Relaxed surfaces of Y6In2N (Fm-3m)

Miller indices refer to the conventional cell with roughly a = 9.7 Å. A slab's termination, or an adsorbate's site, needn't be the most stable one. Unless it was free, the lattice is the bulk crystal's, which may come from another functional.

A (100) slab with In2Y2 beyond the crystal's formula (In6N2Y14, net moment 2 μB), relaxed in r2SCAN:
22
Lattice="6.8728 0 0 0 6.8728 0 0 0 25.1372" pbc="T T F"
Y 0 0 7.485
Y 3.436 3.436 7.714
In 3.436 0 7.921
In 0 3.436 7.921
Y 1.742 1.742 10.076
Y 5.131 1.742 10.076
N 3.436 3.436 10.08
Y 1.742 5.131 10.076
Y 5.131 5.131 10.076
Y 3.436 3.436 12.461
In 3.436 0 12.569
In 0 3.436 12.569
Y 0 0 12.676
N 0 0 15.057
Y 1.695 1.695 15.061
Y 5.178 1.695 15.061
Y 1.695 5.178 15.061
Y 5.178 5.178 15.061
In 3.436 0 17.217
In 0 3.436 17.217
Y 0 0 17.423
Y 3.436 3.436 17.652

A (100) slab with In2Y4 beyond the crystal's formula (In10N4Y28, net moment 9.6 μB), relaxed in r2SCAN:
42
Lattice="6.8728 0 0 0 13.7456 0 0 0 25.1372" pbc="T T F"
Y 0 0.26 7.491
Y 0 6.612 7.493
Y 3.436 3.438 7.725
Y 3.436 10.312 7.781
In 0 3.438 7.946
In 3.436 6.896 7.92
In 3.436 13.726 7.913
N 3.436 3.441 10.049
N 3.436 10.308 10.035
Y 1.748 1.737 10.123
Y 5.125 1.737 10.123
Y 1.746 5.147 10.126
Y 5.127 5.147 10.126
Y 1.716 8.586 10.075
Y 5.157 8.586 10.075
Y 1.716 12.027 10.073
Y 5.157 12.027 10.073
Y 3.436 10.29 12.428
Y 3.436 3.453 12.483
In 0 10.291 12.529
In 0 3.459 12.582
In 3.436 6.892 12.608
In 3.436 13.723 12.555
Y 0 6.892 12.709
Y 0 13.729 12.655
Y 1.688 1.699 15.014
Y 5.185 1.699 15.014
Y 1.691 12.035 15.011
Y 5.182 12.035 15.011
Y 1.72 5.155 15.064
Y 5.152 5.155 15.064
N 0 6.874 15.102
Y 1.72 8.596 15.063
Y 5.152 8.596 15.063
N 0 13.741 15.088
In 0 3.456 17.224
In 0 10.286 17.217
In 3.436 13.744 17.191
Y 0 -0.001 17.413
Y 0 6.87 17.357
Y 3.436 3.176 17.646
Y 3.436 10.57 17.644

A (100) slab with In8Y16 beyond the crystal's formula (In12N2Y28, net moment 5.2 μB), relaxed in r2SCAN:
42
Lattice="6.8728 0 0 0 13.7456 0 0 0 25.1372" pbc="T T F"
Y 0 0.039 7.507
Y 3.436 3.432 7.496
Y 0 6.844 7.512
Y 3.436 10.313 7.703
In 3.436 0.023 7.915
In 0 3.437 7.888
In 3.436 6.857 7.914
In 0 10.317 7.935
Y 1.715 1.74 10.092
Y 5.158 1.74 10.092
Y 1.72 5.131 10.094
Y 5.153 5.131 10.094
Y 1.753 8.611 10.08
Y 5.12 8.611 10.08
N 3.436 10.322 10.059
Y 1.753 12.017 10.074
Y 5.119 12.017 10.074
Y 3.436 10.292 12.468
In 0 3.412 12.586
Y 3.436 3.449 12.573
Y 0 6.86 12.564
In 3.436 6.897 12.551
In 0 10.333 12.55
In 3.436 13.722 12.587
Y 0 0.017 12.67
Y 1.717 5.178 15.043
Y 5.156 5.178 15.043
Y 1.722 8.569 15.045
Y 5.151 8.569 15.045
Y 1.683 1.698 15.058
Y 5.189 1.698 15.058
Y 1.683 12.038 15.063
Y 5.19 12.038 15.063
N 0 13.733 15.078
In 0 3.452 17.223
In 3.436 6.872 17.249
In 0 10.286 17.223
In 3.436 13.738 17.202
Y 0 13.742 17.434
Y 3.436 3.465 17.625
Y 0 6.877 17.641
Y 3.436 10.27 17.63
